Relaxed structures: Zn0.375Cd0.625Se/Cd0.375Mg0.625S0.625Se0.375 on Zn0.625Cd0.375Se(001)

Each layer is strained to the substrate's lattice, and an alloy is one quasirandom cell.

Bulk Cd0.375Mg0.625S0.625Se0.375, strained in its (001) plane (6 Cd, 10 Mg, 10 S and 6 Se atoms), relaxed in r2SCAN+rVV10:
32
Lattice="8.235 0 0 0 8.235 0 0 0 11.6633" pbc="T T T"
Mg 4.116 0 0.577
Mg 4.172 4.119 0.643
Cd 0.046 8.173 0.634
Mg 8.18 4.178 0.698
Se 2.064 4.128 2.138
S 6.164 4.156 2.058
Se 6.127 8.229 2.132
Se 2.145 8.188 2.22
Mg 2.001 2.061 3.643
Cd 6.207 2.159 3.617
Mg 2.059 6.123 3.742
Cd 6.138 6.11 3.684
S 0.035 2.102 5.099
S 0.019 6.157 5.102
Se 4.069 2.144 5.15
S 4.065 6.078 5.155
Cd 8.179 0.016 6.549
Cd 4.151 8.174 6.574
Cd 0.009 4.132 6.653
Mg 4.117 4.179 6.685
S 2.121 4.139 8.094
S 6.123 4.141 8.079
Se 2.043 8.207 8.144
S 6.172 8.218 8.113
Mg 6.116 2.063 9.412
Mg 2.147 2.131 9.484
Mg 6.173 6.174 9.477
Mg 2.07 6.089 9.568
Se 8.227 2.133 10.843
S 8.215 6.089 10.841
S 4.148 2.079 10.902
S 4.142 6.159 10.901

A superlattice of the two layers (24 Cd, 15 Mg, 14 S, 34 Se and 9 Zn atoms), relaxed in r2SCAN:
96
Lattice="8.235 0 0 0 8.235 0 0 0 35.774" pbc="T T T"
Zn 0.015 0.053 0.726
Cd 4.121 0.005 0.831
Cd 0.021 4.088 0.762
Cd 4.105 4.128 0.87
Se 1.922 0.119 2.279
Se 6.325 0.116 2.257
Se 6.21 4.013 2.412
Se 2.029 4.016 2.452
Zn 2.014 2.015 3.847
Zn 6.222 2.017 3.825
Cd 1.994 6.241 3.832
Cd 6.24 6.232 3.809
Se 4.123 1.931 5.152
Se 8.229 2.045 5.294
Se 4.124 6.28 5.345
Se 8.227 6.166 5.504
Zn 4.12 0.036 6.725
Zn 8.227 0.037 6.748
Cd 4.118 4.052 6.74
Zn 8.228 4.056 6.757
Se 2.059 0.019 8.084
Se 6.171 0.019 8.092
Se 1.94 4.112 8.226
Se 6.29 4.111 8.233
Cd 2 2.013 9.79
Cd 6.232 2.012 9.795
Cd 2.003 6.237 9.793
Cd 6.229 6.237 9.798
Se 4.115 2.042 11.317
Se 4.115 6.187 11.365
Se 0 1.93 11.487
Se 0 6.317 11.53
Cd 4.123 4.087 12.94
Zn 0 0.036 13.03
Cd 4.114 0.025 12.987
Cd 8.228 4.103 12.963
Se 1.962 0.103 14.509
Se 6.269 0.104 14.505
Se 2.071 4.005 14.564
Se 6.163 4.009 14.582
Zn 2.049 2.046 16.022
Zn 6.188 2.036 16.029
Cd 2.064 6.183 16.013
Cd 6.168 6.199 16.027
Se 4.114 2.042 17.411
Se 0.004 2.107 17.407
Se 0.004 6.103 17.617
Se 4.11 6.167 17.652
Mg 4.084 0.049 19.029
Mg 4.143 4.046 19.05
Cd 0.049 0.045 19.052
Mg 8.2 4.054 19.087
S 6.168 4.085 20.429
Se 6.122 0.012 20.538
Se 2.056 4.083 20.559
Se 2.127 0 20.664
Cd 6.162 6.077 22.024
Mg 2.001 2.074 22.117
Cd 6.205 2.142 22.059
Mg 2.06 6.128 22.11
S 0.028 2.081 23.538
S 0.027 6.141 23.479
S 4.079 6.078 23.505
Se 4.074 2.138 23.586
Cd 4.163 8.145 24.973
Cd 8.184 8.213 24.966
Cd 0.008 4.132 25.053
Mg 4.121 4.206 25.054
S 2.136 4.146 26.465
S 6.11 4.144 26.457
S 6.17 8.208 26.529
Se 2.058 8.21 26.55
Mg 6.089 2.08 27.794
Mg 2.147 2.156 27.867
Mg 2.081 6.078 27.939
Mg 6.155 6.153 27.867
Se 8.216 2.169 29.201
S 8.218 6.072 29.18
S 4.136 2.107 29.293
S 4.135 6.136 29.282
Cd 0.045 8.175 30.595
Mg 4.097 8.232 30.566
Mg 4.164 4.132 30.727
Mg 8.177 4.205 30.735
S 6.184 4.177 32.121
Se 6.128 8.196 32.084
Se 2.035 4.171 32.196
Se 2.13 8.198 32.185
Mg 1.968 2.055 33.611
Cd 6.264 2.103 33.58
Cd 6.187 6.156 33.74
Mg 2.045 6.195 33.77
Se 4.073 2.086 35.014
S 0.052 1.957 35.113
S 4.065 6.167 35.143
S 0.048 6.295 35.212
